Relaxed surfaces of CaSe (P63/mmc)

Miller indices refer to the conventional cell with roughly a = 4.2 Å, c = 14.2 Å. A slab's termination, or an adsorbate's site, needn't be the most stable one. Unless it was free, the lattice is the bulk crystal's, which may come from another functional.

A (10-10) slab (12 Ca and 12 Se atoms), relaxed in r2SCAN:
24
Lattice="4.1618 0 0 0 14.0326 0 0 0 27.0341" pbc="T T F"
Se 2.081 10.524 7.769
Ca 0 8.817 8.789
Ca 0 12.232 8.789
Se 2.081 0.001 9.902
Se 2.081 7.015 9.902
Ca 0 1.568 11.133
Ca 0 5.448 11.133
Se 0 10.524 11.295
Se 2.081 3.508 12.054
Ca 2.081 8.735 12.319
Ca 2.081 12.314 12.319
Se 0 0 13.517
Se 0 7.016 13.517
Ca 2.081 1.719 14.715
Ca 2.081 5.297 14.715
Se 2.081 10.524 14.98
Se 0 3.508 15.739
Ca 0 8.585 15.901
Ca 0 12.464 15.901
Se 2.081 -0.001 17.132
Se 2.081 7.018 17.132
Ca 0 1.801 18.245
Ca 0 5.215 18.245
Se 2.081 3.508 19.265

A (11-28) slab (32 Ca and 32 Se atoms), relaxed in r2SCAN:
64
Lattice="7.2085 0 0 0 21.7726 0 0 0 24.4605" pbc="T T F"
Se 1.483 3.974 7.509
Se 3.55 9.407 7.466
Se 5.726 14.86 7.509
Se 3.658 20.293 7.466
Ca 2.623 1.219 7.674
Ca 2.379 6.724 7.715
Ca 4.585 12.106 7.674
Ca 4.829 17.61 7.715
Se 4.896 2.261 8.945
Ca 6.272 4.838 8.902
Se 0.036 7.676 8.878
Se 2.312 13.148 8.945
Ca 0.936 15.724 8.902
Se 7.173 18.562 8.878
Ca 1.301 10.337 8.983
Ca 5.908 21.224 8.983
Se 1.177 0.697 10.148
Ca 4.853 8.838 10.059
Se 6.031 11.583 10.148
Ca 2.356 19.724 10.059
Ca 2.478 3.482 10.23
Se 3.736 6.126 10.156
Ca 4.73 14.368 10.23
Se 3.472 17.012 10.156
Ca 1.244 7.225 11.547
Ca 5.964 18.111 11.547
Ca 5.976 1.807 11.629
Se 0.044 4.502 11.574
Se 2.449 9.943 11.617
Ca 1.232 12.693 11.629
Se 7.165 15.388 11.574
Se 4.759 20.829 11.617
Ca 4.836 5.646 12.832
Se 6.053 8.396 12.844
Ca 2.372 16.532 12.832
Se 1.155 19.283 12.844
Ca 2.36 0.228 12.913
Se 3.56 2.951 12.886
Ca 4.849 11.115 12.913
Se 3.648 13.838 12.886
Ca 1.126 3.971 14.23
Ca 6.083 14.858 14.23
Se 7.077 1.328 14.304
Se 2.427 6.756 14.312
Se 0.132 12.214 14.304
Se 4.782 17.642 14.312
Ca 1.248 9.501 14.401
Ca 5.96 20.387 14.401
Se 5.917 5.192 15.516
Ca 4.905 8.002 15.478
Se 1.292 16.078 15.516
Ca 2.303 18.888 15.478
Ca 4.541 2.615 15.558
Se 3.64 10.663 15.582
Ca 2.668 13.501 15.558
Se 3.569 21.549 15.582
Ca 1.225 0.729 16.745
Ca 5.984 11.616 16.745
Ca 0.981 6.234 16.787
Ca 6.228 17.12 16.787
Se 2.121 3.479 16.952
Se 7.155 8.932 16.994
Se 5.087 14.365 16.952
Se 0.054 19.819 16.994

A (10-13) slab (32 Ca and 32 Se atoms), relaxed in r2SCAN with the first 22 atoms held:
64
Lattice="8.3236 0 0 2.0809 17.7152 0 0 0 26.44" pbc="T T F"
Se 2.081 3.204 11.177
Se 6.243 3.204 11.177
Ca 4.162 9.545 11.513
Ca 8.324 9.545 11.513
Se 4.162 6.716 12.366
Se 8.324 6.716 12.366
Ca 4.162 3.887 13.22
Ca 8.324 3.887 13.22
Se 2.081 10.228 13.556
Se 6.243 10.228 13.556
Ca 4.162 12.378 13.696
Ca 8.324 12.378 13.696
Se 2.081 14.473 13.794
Se 6.243 14.473 13.794
Ca 4.162 16.569 13.892
Ca 8.324 16.569 13.892
Se 4.162 1.004 14.032
Se 8.324 1.004 14.032
Ca 2.081 7.345 14.368
Ca 6.243 7.345 14.368
Se 2.081 4.516 15.221
Se 6.243 4.516 15.221
Ca 8.324 7.959 7.871
Se 4.161 1.015 8.033
Se 8.324 1.077 8.024
Se 2.08 14.577 7.955
Se 6.242 14.576 7.957
Ca 4.157 16.605 8.057
Ca 8.328 16.606 8.057
Ca 2.14 3.11 8.248
Ca 6.184 3.11 8.249
Se 4.161 5.19 8.336
Se 8.323 5.285 8.327
Ca 2.085 11.936 8.906
Ca 6.239 11.936 8.906
Se 2.053 9.074 9.368
Se 6.271 9.073 9.368
Ca 2.174 6.037 10.282
Ca 6.149 6.037 10.282
Se 4.162 12.439 10.763
Se 8.324 12.461 10.763
Ca 2.077 14.705 10.87
Ca 6.246 14.707 10.868
Ca 4.161 1.064 11.033
Ca 8.324 1.079 10.998
Se 4.157 16.701 10.985
Se 8.328 16.706 10.985
Ca 1.95 1.704 16.249
Ca 6.376 1.703 16.25
Se 4.163 7.954 16.48
Se 8.323 8.01 16.455
Ca 2.082 10.148 16.487
Ca 6.242 10.148 16.489
Ca 6.243 14.245 16.607
Se 4.149 12.196 16.701
Se 8.337 12.2 16.7
Ca 2.08 14.364 16.704
Ca 4.162 5.057 17.036
Se 4.21 16.339 16.969
Se 8.275 16.34 16.968
Ca 8.323 5.126 17.052
Se 4.163 2.429 18.044
Se 8.325 2.615 18.084
Ca 6.242 17.489 18.477

A (10-11) slab (24 Ca and 24 Se atoms), relaxed in r2SCAN:
48
Lattice="8.3236 0 0 2.0809 14.4881 0 0 0 25.4928" pbc="T T F"
Se 8.334 0.291 7.513
Se 4.195 10.651 7.993
Se 8.288 10.657 8.023
Ca 6.245 8.74 8.537
Ca 2.08 8.85 8.663
Ca 2.089 12.333 9.005
Ca 1.873 1.28 9.231
Ca 6.456 1.288 9.207
Se 4.157 6.79 9.246
Se 8.329 6.766 9.226
Ca 6.226 11.961 9.481
Ca 2.091 4.986 10.033
Ca 6.232 4.993 10.047
Se 4.165 2.806 10.227
Se 8.322 2.946 10.632
Se 4.176 13.563 10.981
Se 8.304 13.566 10.958
Se 6.233 9.837 11.494
Se 2.096 9.86 11.48
Ca 4.148 7.867 11.974
Ca 8.339 7.859 11.978
Ca 4.178 0.452 12.539
Ca 8.3 0.442 12.604
Se 2.104 5.888 12.744
Se 6.22 5.911 12.749
Ca 8.348 11.356 12.889
Ca 4.145 11.346 12.954
Ca 4.175 3.931 13.518
Ca 8.308 3.94 13.515
Se 6.228 1.938 14.013
Se 2.091 1.961 13.999
Se 2.1 12.72 14.535
Se 6.229 12.724 14.511
Se 8.326 8.852 14.861
Se 4.159 8.992 15.265
Ca 2.091 6.805 15.446
Ca 6.232 6.812 15.459
Ca 4.179 14.326 16.012
Se 4.167 5.008 16.247
Se 8.318 5.032 16.267
Ca 1.868 10.51 16.285
Ca 6.451 10.518 16.262
Ca 8.316 13.953 16.488
Ca 6.244 2.948 16.83
Ca 2.079 3.058 16.955
Se 4.129 1.147 17.5
Se 8.359 1.141 17.47
Se 8.313 11.507 17.98
